Relaxed point defects in GeMg6O8 (Fm-3m)

Each is one defect in a periodic cell, named by the atoms that it adds and removes. Nearby atoms may have rearranged, and its site needn't be the most stable one. Unless it was free, the lattice is the bulk crystal's, which may come from another functional.

Ge in place of one O atom (Ge7Mg36O47, charge -1, atomic moments summing to 0.6 μB), loosely relaxed in r2SCAN:
90
Lattice="8.3862 4.1931 -4.1931 4.1931 -8.3862 -4.1931 -4.1931 -4.1931 -8.3862" pbc="T T T"
Mg 6.316 -8.39 -14.69
O 6.305 -6.293 -14.67
Mg 1.978 -10.246 -12.629
O 6.142 -8.352 -12.572
O 2.292 -8.307 -12.588
Ge 4.227 -8.339 -12.581
O 4.214 -6.439 -12.577
Mg 6.323 -6.305 -12.58
O 8.419 -6.13 -12.567
O 6.498 -4.27 -12.568
O 4.162 -2.036 -12.572
Mg 6.173 -2.335 -12.526
O 0.05 -4.197 -10.767
O 4.198 -8.356 -10.66
O 8.409 -4.217 -10.649
Mg 0.009 -10.497 -10.488
Mg -2.051 -8.412 -10.506
Mg 2.111 -8.362 -10.456
Mg 6.29 -8.386 -10.499
Mg -0.029 -6.266 -10.46
O 2.097 -6.282 -10.484
Mg 4.196 -6.28 -10.484
O 6.304 -6.288 -10.482
Mg 8.418 -6.296 -10.488
Mg 2.103 -4.192 -10.5
Mg -0.035 -2.125 -10.454
O 2.088 -2.104 -10.475
Mg 4.181 -2.105 -10.474
O 4.162 -0.007 -10.543
O 2.087 -10.438 -10.437
Mg 6.315 -4.226 -10.443
O 6.263 -2.207 -10.373
O 0.017 -8.401 -10.296
O 4.186 -4.205 -10.298
Mg 6.173 -0.053 -10.245
Ge 0.047 -8.425 -8.378
O 1.96 -8.404 -8.375
O 0.053 -6.563 -8.385
O 8.405 -6.465 -8.413
Mg 2.106 -6.302 -8.381
Mg 6.31 -6.249 -8.421
O 4.186 -6.101 -8.402
Ge -4.016 -4.195 -8.385
Ge -1.512 -4.189 -8.391
O 2.264 -4.192 -8.387
Ge 4.182 -4.192 -8.387
O 6.103 -4.192 -8.387
O 10.778 -4.195 -8.384
O 4.186 -2.281 -8.374
Mg 2.103 -2.079 -8.387
Mg 6.315 -2.136 -8.353
O 8.408 -1.93 -8.362
O 0.049 -1.813 -8.382
O 6.498 -0.011 -8.309
O 4.186 -4.177 -6.478
O 6.262 -6.179 -6.4
O 8.419 -0.012 -6.449
Mg 2.125 -8.38 -6.27
Mg -0.03 -6.263 -6.316
O 2.094 -6.283 -6.296
Mg 4.18 -6.281 -6.299
Mg 2.106 -4.198 -6.277
Mg 6.31 -4.158 -6.33
Mg -0.029 -2.119 -6.313
O 2.097 -2.095 -6.297
Mg 4.196 -2.095 -6.299
O 6.304 -2.097 -6.291
Mg 8.418 -2.092 -6.283
Mg 6.324 0.001 -6.275
O 6.305 2.091 -6.286
O 4.162 -8.381 -6.222
O 8.405 -4.166 -6.114
O 4.214 -0.002 -6.14
O 0.054 -4.194 -6.015
O 2.292 0.008 -4.271
O 4.163 -6.357 -4.198
Mg 2.124 -6.309 -4.198
Ge 0.048 -4.201 -4.154
O 1.961 -4.204 -4.175
O 0.017 -2.283 -4.178
Mg -2.051 -2.073 -4.167
Mg 2.111 -2.124 -4.217
Mg 6.29 -2.08 -4.193
O 4.198 -1.919 -4.224
Ge 4.227 0.002 -4.24
O 6.142 -0.007 -4.227
Mg 6.316 2.111 -4.189
Mg 1.978 0.05 -2.332
Mg 0.01 -2.091 -2.082
O 2.087 -2.142 -2.14

Ge in place of one O atom (Ge7Mg36O47, charge -3, atomic moments summing to 0.7 μB), loosely relaxed in r2SCAN:
90
Lattice="8.3862 4.1931 -4.1931 4.1931 -8.3862 -4.1931 -4.1931 -4.1931 -8.3862" pbc="T T T"
Mg 6.321 -8.388 -14.744
O 6.299 -6.288 -14.662
Mg 8.396 -6.317 -14.687
Mg 1.963 -10.259 -12.567
O 2.298 -8.306 -12.57
Ge 4.231 -8.326 -12.574
O 6.14 -8.334 -12.559
O 4.213 -6.42 -12.572
Mg 6.337 -6.3 -12.59
O 8.419 -6.126 -12.55
O 6.497 -4.262 -12.575
Ge 8.434 -4.232 -12.563
Mg 6.154 -2.315 -12.58
O 4.148 -2.216 -12.576
O 0.075 -4.202 -10.782
O 8.388 -4.216 -10.653
O 4.203 -8.34 -10.648
Mg 6.286 -8.388 -10.495
O 2.101 -6.273 -10.478
Mg 4.199 -6.273 -10.481
O 6.299 -6.286 -10.479
Mg 8.421 -6.283 -10.479
Mg 2.118 -4.18 -10.516
Mg 6.311 -4.212 -10.457
O 2.081 -2.112 -10.467
Mg 4.19 -2.073 -10.506
O 2.09 -10.367 -10.368
Mg 2.108 -8.349 -10.431
Mg -0.053 -6.24 -10.424
Mg 10.513 -4.184 -10.408
O 6.272 -2.202 -10.377
Mg -0.04 -2.137 -10.442
O 4.149 -0.003 -10.363
O 0.022 -8.389 -10.283
O 4.19 -4.207 -10.294
Mg 6.154 0.001 -10.264
O 1.957 -8.39 -8.352
O 0.074 -6.564 -8.372
O 8.39 -6.486 -8.423
Mg 2.117 -6.309 -8.363
Mg 6.311 -6.258 -8.412
O 4.193 -6.096 -8.404
Ge -3.79 -4.184 -8.396
Ge -1.456 -4.191 -8.387
O 2.269 -4.191 -8.389
Ge 4.188 -4.191 -8.388
O 6.11 -4.19 -8.389
O 10.428 -4.197 -8.382
O 4.19 -2.285 -8.373
Mg 10.513 -2.171 -8.395
Mg 2.118 -2.063 -8.399
Mg 6.311 -2.122 -8.367
O 8.388 -1.926 -8.363
O 0.075 -1.797 -8.377
Mg 2.157 -10.433 -8.345
O 6.497 -0.004 -8.317
Ge 8.435 -0.016 -8.346
O 4.193 -4.175 -6.483
O 8.419 -0.029 -6.453
O 4.154 -8.383 -6.387
O 6.28 -6.177 -6.402
Mg -0.036 -6.262 -6.317
O 2.096 -6.277 -6.302
Mg 4.193 -6.307 -6.272
Mg 2.117 -4.216 -6.27
Mg 6.311 -4.168 -6.321
Mg -0.053 -2.155 -6.339
O 2.101 -2.101 -6.306
Mg 4.199 -2.098 -6.306
O 6.299 -2.1 -6.293
Mg 8.421 -2.1 -6.296
Mg 6.337 0.011 -6.278
O 6.299 2.083 -6.291
Mg 8.397 2.108 -6.262
O 4.213 -0.007 -6.159
O 8.39 -4.156 -6.093
O 0.073 -4.207 -6.015
O 2.298 -0.009 -4.273
Ge 4.231 -0.005 -4.253
O 4.153 -6.192 -4.197
O 1.957 -4.227 -4.189
O 0.022 -2.296 -4.19
Mg 2.108 -2.148 -4.23
Mg 6.286 -2.084 -4.191
O 4.204 -1.931 -4.239
O 6.14 -0.021 -4.245
Mg 6.321 2.165 -4.191
Mg 1.963 -0.012 -2.321
O 2.09 -2.211 -2.213
Mg 2.157 -4.234 -2.146

Ge in place of one Mg atom (Ge7Mg35O48, charge +2), loosely relaxed in r2SCAN:
90
Lattice="8.3862 4.1931 -4.1931 4.1931 -8.3862 -4.1931 -4.1931 -4.1931 -8.3862" pbc="T T T"
Mg 6.256 -8.419 -14.661
O 6.455 -6.289 -14.679
O 8.388 -6.169 -12.735
Mg 2.13 -10.468 -12.618
O 2.285 -8.388 -12.577
Ge 4.195 -8.388 -12.582
O 6.104 -8.38 -12.582
O 4.202 -6.468 -12.592
O 6.494 -4.216 -12.607
Mg 6.258 -6.301 -12.547
O 4.193 -1.882 -12.532
O 4.184 -8.396 -10.662
O -0.002 -4.181 -10.658
O 8.389 -4.24 -10.7
O 4.194 0.166 -10.609
Ge 0.004 -10.475 -10.477
O 1.937 -10.482 -10.487
Mg 2.128 -8.351 -10.497
O 2.08 -6.301 -10.483
Mg 4.192 -6.285 -10.479
O 6.305 -6.289 -10.498
Mg 0.001 -6.237 -10.506
Mg 2.097 -4.19 -10.484
Mg 6.286 -4.203 -10.475
O 2.114 -2.081 -10.486
Mg 4.193 -2.142 -10.462
O 6.29 -2.094 -10.493
Mg 6.322 -0.03 -10.472
O -0.002 -8.54 -10.363
Mg 8.385 -6.31 -10.434
O 4.197 -4.201 -10.306
Ge 0.002 -8.386 -8.388
O 1.894 -8.411 -8.412
O -0.003 -6.505 -8.436
O 8.388 -6.464 -8.376
Mg -2.098 -6.287 -8.387
Mg 2.101 -6.279 -8.397
Mg 6.29 -6.288 -8.389
O 4.19 -6.111 -8.396
O -2.297 -4.165 -8.359
O 2.28 -4.196 -8.391
Ge 4.194 -4.19 -8.385
O 6.108 -4.196 -8.392
O 10.693 -4.166 -8.36
O 4.197 -2.276 -8.394
Mg 2.106 -2.098 -8.387
Mg 6.281 -2.103 -8.378
O -0.007 -1.92 -8.375
O 8.396 -1.918 -8.38
O 6.48 0.005 -8.39
Mg 6.321 2.087 -8.359
O 4.19 -4.2 -6.471
O 8.395 -0.007 -6.469
Mg 2.096 -8.385 -6.29
Mg 0.001 -6.294 -6.298
O 2.097 -6.299 -6.289
Mg 4.195 -6.268 -6.337
O 6.273 -6.287 -6.28
Mg 2.107 -4.184 -6.298
Mg 6.28 -4.19 -6.294
Mg 0.062 -2.093 -6.293
O 2.107 -2.095 -6.293
Mg 4.195 -2.096 -6.291
O 6.284 -2.096 -6.288
Mg 8.329 -2.098 -6.288
Mg 2.106 -0.001 -6.286
Mg 6.28 -0.007 -6.282
O 6.29 2.108 -6.296
O 4.191 -8.338 -6.08
O -0.006 -4.184 -6.116
O 8.394 -4.179 -6.114
O 4.197 0.008 -6.107
Mg 2.067 -6.278 -4.227
Ge 0 -4.191 -4.197
O 1.906 -4.196 -4.191
O -0.008 -2.271 -4.201
Mg 2.107 -2.088 -4.203
Mg 6.28 -2.092 -4.195
O 4.19 -1.911 -4.188
O 2.277 0.006 -4.189
Ge 4.192 0.003 -4.192
O 6.107 0.005 -4.19
Mg 6.283 2.088 -4.186
O 4.192 -6.413 -4.028
Mg 2.066 -4.16 -2.109
Mg 0.001 -2.09 -2.091
O 2.096 -2.097 -2.087
Mg 2.102 0.013 -2.105
Mg 4.193 2.095 -2.1
Ge 0.006 -0.002 -0.007

One interstitial Mg atom (Ge13Mg79O104, charge +2), relaxed in r2SCAN:
196
Lattice="12.5793 0 -4.1931 4.1931 -12.5793 0 0 4.1931 -12.5793" pbc="T T T"
O 12.581 -4.192 -14.857
O 8.368 0.001 -14.878
Mg 10.493 -8.379 -14.666
Mg 14.677 -8.386 -14.677
O 10.479 -6.294 -14.68
Mg 12.579 -6.289 -14.677
O 14.68 -6.286 -14.671
Mg 10.486 -4.193 -14.673
Mg 14.673 -4.195 -14.683
Mg 8.393 -2.106 -14.666
O 10.477 -2.092 -14.679
Mg 12.577 -2.097 -14.675
Mg 10.493 0 -14.675
Mg 8.393 2.107 -14.665
O 10.478 2.093 -14.679
Mg 12.579 2.1 -14.672
O 12.58 -8.385 -14.496
O 12.584 0 -14.495
O 6.11 -8.385 -12.58
O 10.663 -8.385 -12.578
Ge 12.579 -8.386 -12.579
O 14.496 -8.387 -12.58
O 4.193 -6.471 -12.584
O 12.579 -6.469 -12.58
Mg 6.29 -6.291 -12.577
Mg 10.482 -6.288 -12.579
Mg 14.666 -6.3 -12.586
O 8.385 -6.108 -12.581
O 6.466 -4.194 -12.581
Ge 8.385 -4.194 -12.579
O 10.299 -4.193 -12.578
O 14.876 -4.192 -12.561
O 8.385 -2.275 -12.578
Mg 6.301 -2.106 -12.574
Mg 10.482 -2.096 -12.579
O 4.193 -1.898 -12.598
O 12.579 -1.917 -12.58
O 2.298 -0.001 -12.597
Ge 4.193 -0.001 -12.56
O 6.089 -0.001 -12.597
O 10.666 0 -12.581
Ge 12.579 0.001 -12.58
O 4.194 1.894 -12.596
O 12.58 1.915 -12.577
Mg 2.087 2.107 -12.572
Mg 6.3 2.107 -12.572
Mg 10.484 2.095 -12.579
O 8.387 2.277 -12.578
O 4.193 -8.384 -10.666
O 12.578 -8.387 -10.663
O 8.381 -4.193 -10.664
O 4.193 -0.003 -10.664
O 12.578 -0.001 -10.661
Mg 6.289 -8.386 -10.483
Mg 10.481 -8.386 -10.481
Mg 14.665 -8.393 -10.493
Mg 4.193 -6.29 -10.493
O 6.285 -6.286 -10.478
Mg 8.386 -6.293 -10.486
O 10.487 -6.286 -10.479
Mg 12.572 -6.299 -10.493
O 14.674 -6.291 -10.484
Mg 6.291 -4.195 -10.489
Mg 10.472 -4.193 -10.483
Mg 14.63 -4.193 -10.528
O 2.104 -2.096 -10.483
Mg 4.193 -2.096 -10.483
O 6.281 -2.097 -10.483
Mg 8.388 -2.096 -10.484
O 10.487 -2.101 -10.479
Mg 12.572 -2.088 -10.493
Mg 2.095 0.002 -10.476
Mg 6.292 0.002 -10.475
Mg 10.479 0 -10.485
O 2.101 2.093 -10.487
Mg 4.193 2.097 -10.472
O 6.286 2.093 -10.487
Mg 8.386 2.095 -10.481
O 10.486 2.101 -10.479
Mg 12.577 2.089 -10.485
O 8.386 -8.388 -10.3
O 4.193 -4.19 -10.301
O 12.597 -4.193 -10.28
O 8.384 -0.001 -10.301
O 12.581 -10.666 -8.386
Mg 10.485 -10.48 -8.386
Mg 14.676 -10.493 -8.387
O 6.469 -8.387 -8.386
Ge 8.387 -8.387 -8.386
O 10.301 -8.384 -8.385
O 14.878 -8.369 -8.387
O 8.385 -6.468 -8.386
Mg 6.298 -6.3 -8.393
Mg 10.475 -6.292 -8.388
Mg 14.631 -6.336 -8.387
O 4.192 -6.087 -8.369
O 12.597 -6.09 -8.386
Ge 4.192 -4.192 -8.405
O 6.088 -4.192 -8.368
O 10.664 -4.194 -8.383
Ge 12.56 -4.194 -8.385
O 4.192 -2.295 -8.367
O 12.597 -2.298 -8.385
Mg 2.085 -2.087 -8.392
Mg 6.3 -2.087 -8.392
Mg 10.476 -2.095 -8.388
O 8.385 -1.92 -8.387
O 1.919 0.001 -8.385
O 6.468 0 -8.385
Ge 8.387 -0.001 -8.386
O 10.302 -0.005 -8.386
Mg 2.096 2.097 -8.388
O 4.193 2.278 -8.382
O 8.387 -8.385 -6.467
O 12.598 -4.194 -6.488
O 8.387 -0.001 -6.468
O 6.289 -10.483 -6.282
Mg 8.388 -10.476 -6.291
O 10.479 -10.488 -6.285
Mg 12.579 -10.483 -6.29
O 14.679 -10.478 -6.294
Mg 6.299 -8.392 -6.301
Mg 10.484 -8.389 -6.29
Mg 14.666 -8.394 -6.281
Mg 4.193 -6.335 -6.336
O 6.29 -6.29 -6.291
Mg 8.391 -6.3 -6.299
O 10.483 -6.282 -6.29
Mg 12.574 -6.301 -6.28
O 14.675 -6.292 -6.289
O 4.192 -4.193 -6.323
Mg 6.334 -4.193 -6.335
Mg 10.482 -4.193 -6.29
O 2.095 -2.096 -6.29
Mg 4.193 -2.051 -6.334
O 6.29 -2.095 -6.29
Mg 8.391 -2.085 -6.299
O 10.483 -2.105 -6.289
Mg 12.574 -2.086 -6.28
Mg 2.086 0.005 -6.3
Mg 6.3 0.007 -6.298
Mg 10.482 0.002 -6.289
O 4.194 -8.368 -6.09
O 12.578 -8.386 -6.11
O 8.367 -4.192 -6.091
O 4.192 -0.018 -6.088
O 12.579 -0.002 -6.113
O 8.383 -10.664 -4.193
Mg 6.289 -10.483 -4.193
Mg 10.483 -10.473 -4.193
Mg 14.673 -10.486 -4.193
O 4.196 -10.301 -4.194
O 12.578 -10.299 -4.193
Ge 4.194 -8.405 -4.194
O 6.091 -8.367 -4.193
O 10.664 -8.382 -4.193
Ge 12.578 -8.385 -4.192
O 14.497 -8.386 -4.194
O 12.581 -6.466 -4.193
O 4.194 -6.324 -4.194
Mg 6.335 -6.334 -4.193
Mg 10.489 -6.291 -4.191
Mg 14.665 -6.299 -4.188
O 8.368 -6.088 -4.194
O 2.063 -4.194 -4.192
Mg 4.193 -4.193 -4.193
O 6.323 -4.192 -4.193
Ge 8.405 -4.192 -4.194
O 10.301 -4.192 -4.196
O 8.368 -2.296 -4.193
Mg 2.051 -2.052 -4.192
O 4.193 -2.063 -4.192
Mg 6.334 -2.051 -4.193
Mg 10.49 -2.094 -4.191
O 12.58 -1.918 -4.193
O 2.295 -0.019 -4.192
Ge 4.192 0.019 -4.192
O 6.087 -0.018 -4.192
O 10.664 -0.002 -4.194
O 4.194 -8.369 -2.298
O 4.192 -0.018 -2.296
Mg 4.191 -10.49 -2.095
O 6.29 -10.483 -2.104
Mg 8.388 -10.476 -2.094
Mg 6.299 -8.392 -2.086
Mg 4.193 -6.335 -2.052
O 6.291 -6.291 -2.096
Mg 2.052 -4.194 -2.051
O 4.194 -4.194 -2.062
Mg 6.335 -4.193 -2.051
O 2.095 -2.096 -2.095
O 6.291 -2.095 -2.095
Mg 2.087 0.005 -2.085
Mg 4.193 -2.051 -2.05
O 8.386 -8.385 -1.918
Ge -0.001 0.001 0

Mg in place of one Ge atom (Ge12Mg79O104, charge -2), relaxed in r2SCAN:
195
Lattice="12.5793 0 -4.1931 4.1931 -12.5793 0 0 4.1931 -12.5793" pbc="T T T"
O 12.573 -4.187 -14.856
O 8.38 -0.006 -14.856
Mg 14.724 -8.386 -14.724
O 10.483 -6.291 -14.676
Mg 12.592 -6.299 -14.686
O 14.66 -6.273 -14.659
Mg 10.483 -4.196 -14.675
Mg 14.685 -4.205 -14.685
O 10.483 -2.097 -14.677
Mg 12.581 -2.098 -14.673
Mg 10.492 0.012 -14.685
Mg 8.398 2.106 -14.685
O 10.467 2.08 -14.66
Mg 12.58 2.145 -14.724
O 12.567 -8.386 -14.482
O 12.579 -0.012 -14.482
O 6.241 -8.387 -12.579
O 10.658 -8.386 -12.573
Ge 12.58 -8.386 -12.58
O 14.482 -8.385 -12.568
O 12.573 -6.469 -12.575
O 4.193 -6.339 -12.58
Mg 6.242 -6.339 -12.579
Mg 10.484 -6.285 -12.582
Mg 14.685 -6.298 -12.591
O 8.398 -6.097 -12.58
O 6.484 -4.182 -12.58
Ge 8.386 -4.195 -12.579
O 10.307 -4.185 -12.578
O 14.856 -4.187 -12.573
O 8.392 -2.273 -12.578
Mg 6.293 -2.099 -12.578
Mg 10.483 -2.092 -12.581
O 4.199 -1.921 -12.579
O 12.58 -1.92 -12.572
O 2.29 -0.012 -12.579
Ge 4.192 0.001 -12.579
O 6.114 -0.008 -12.58
O 10.663 -0.004 -12.574
Ge 12.579 0.001 -12.58
O 4.205 1.903 -12.579
O 12.579 1.903 -12.567
Mg 2.048 2.145 -12.58
Mg 6.291 2.093 -12.581
Mg 10.492 2.107 -12.591
O 8.38 2.277 -12.573
O 12.571 -8.386 -10.659
O 8.39 -4.188 -10.663
O 4.197 -0.006 -10.663
O 12.579 -0.006 -10.658
O 4.193 -8.386 -10.532
Mg 6.241 -8.386 -10.531
Mg 10.48 -8.385 -10.48
Mg 14.672 -8.388 -10.482
Mg 4.193 -6.338 -10.532
O 6.306 -6.273 -10.466
Mg 8.374 -6.299 -10.493
O 10.483 -6.289 -10.484
Mg 12.581 -6.29 -10.487
O 14.677 -6.29 -10.482
Mg 6.279 -4.205 -10.492
Mg 10.479 -4.192 -10.479
O 2.096 -2.096 -10.484
Mg 4.191 -2.095 -10.479
O 6.288 -2.096 -10.482
Mg 8.385 -2.1 -10.479
O 10.482 -2.095 -10.483
Mg 12.578 -2.1 -10.48
Mg 2.087 0.012 -10.492
Mg 6.285 0.002 -10.483
Mg 10.479 0.002 -10.484
O 2.114 2.08 -10.467
Mg 4.181 2.106 -10.492
O 6.29 2.098 -10.483
Mg 8.389 2.096 -10.483
O 10.484 2.097 -10.483
O 8.397 -8.386 -10.289
O 4.193 -4.181 -10.29
O 12.578 -4.199 -10.306
O 8.378 -0.001 -10.307
O 12.573 -10.663 -8.392
Mg 14.685 -10.492 -8.374
O 6.482 -8.387 -8.374
Ge 8.384 -8.386 -8.387
O 10.306 -8.385 -8.38
O 14.856 -8.38 -8.392
O 8.391 -6.469 -8.382
Mg 6.28 -6.3 -8.398
Mg 10.479 -6.286 -8.387
Mg 14.675 -6.289 -8.383
O 4.193 -6.095 -8.376
O 12.578 -6.114 -8.395
Ge 4.193 -4.194 -8.388
O 6.11 -4.189 -8.382
O 10.663 -4.197 -8.391
Ge 12.579 -4.193 -8.384
O 4.194 -2.272 -8.378
O 12.58 -2.291 -8.397
Mg 2.097 -2.097 -8.389
Mg 6.293 -2.1 -8.385
Mg 10.492 -2.086 -8.374
O 8.381 -1.917 -8.39
O 1.916 -0.006 -8.38
O 6.466 -0.001 -8.392
Ge 8.388 0 -8.386
O 10.29 0.001 -8.399
Mg 2.087 2.106 -8.399
Mg 6.29 2.097 -8.386
O 4.2 2.277 -8.38
O 8.394 -8.385 -6.465
O 4.194 -4.187 -6.466
O 12.58 -4.205 -6.482
O 8.375 0 -6.484
O 6.289 -10.483 -6.29
Mg 8.383 -10.482 -6.29
O 10.482 -10.484 -6.289
Mg 12.591 -10.492 -6.281
O 14.659 -10.466 -6.306
Mg 6.294 -8.388 -6.288
Mg 10.487 -8.388 -6.289
Mg 14.686 -8.398 -6.281
Mg 4.194 -6.286 -6.293
O 6.291 -6.291 -6.29
Mg 8.387 -6.286 -6.294
O 10.484 -6.29 -6.291
Mg 12.581 -6.291 -6.294
O 14.676 -6.29 -6.289
Mg 2.097 -4.193 -6.29
Mg 6.294 -4.194 -6.293
Mg 10.493 -4.181 -6.28
O 2.095 -2.096 -6.29
Mg 4.191 -2.096 -6.285
O 6.29 -2.098 -6.289
Mg 8.398 -2.087 -6.28
O 10.466 -2.113 -6.306
Mg 2.1 0.002 -6.291
Mg 6.292 -0.001 -6.293
Mg 0 2.097 -6.29
Mg 12.579 -2.048 -6.24
Mg 10.532 0 -6.242
O 12.58 0 -6.241
O 4.193 -8.38 -6.115
O 12.575 -8.38 -6.11
O 8.382 -4.198 -6.11
O 4.201 0.001 -6.114
O 8.392 -10.663 -4.199
Mg 6.281 -10.493 -4.181
Mg 10.482 -10.479 -4.192
Mg 14.724 -10.531 -4.193
O 4.193 -10.289 -4.205
O 12.567 -10.289 -4.194
Ge 4.193 -8.387 -4.192
O 6.11 -8.382 -4.199
O 10.659 -8.378 -4.193
Ge 12.58 -8.387 -4.193
O 14.482 -8.374 -4.193
O 4.193 -6.466 -4.201
O 12.573 -6.465 -4.194
Mg 6.289 -6.294 -4.191
Mg 10.479 -6.287 -4.194
O 8.38 -6.113 -4.195
O 1.916 -4.199 -4.199
O 6.465 -4.201 -4.195
Ge 8.387 -4.191 -4.193
O 10.288 -4.204 -4.193
O 8.374 -2.289 -4.193
Mg 2.088 -2.088 -4.181
Mg 6.288 -2.101 -4.191
Mg 10.531 -2.047 -4.193
O 12.579 -2.047 -4.193
O 4.199 -1.917 -4.197
O 2.291 -0.001 -4.205
Ge 4.192 0 -4.192
O 6.114 0 -4.199
O 10.532 0.001 -4.194
O 4.194 -8.374 -2.291
O 4.205 0 -2.29
O 6.306 -10.466 -2.113
Mg 8.374 -10.492 -2.088
Mg 6.281 -8.398 -2.088
Mg 4.192 -6.288 -2.1
O 6.289 -6.289 -2.095
Mg 8.386 -6.29 -2.097
Mg 2.088 -4.181 -2.087
Mg 6.29 -4.19 -2.097
O 2.113 -2.112 -2.114
Mg 4.181 -2.088 -2.087
O 6.289 -2.095 -2.096
Mg 6.29 0 -2.097
Mg 4.193 -10.531 -2.048
Mg 2.048 0.001 -2.048
O 8.392 -8.38 -1.916
O 4.199 -4.199 -1.917
Mg 2.096 -6.29 0
Mg 0 0 0
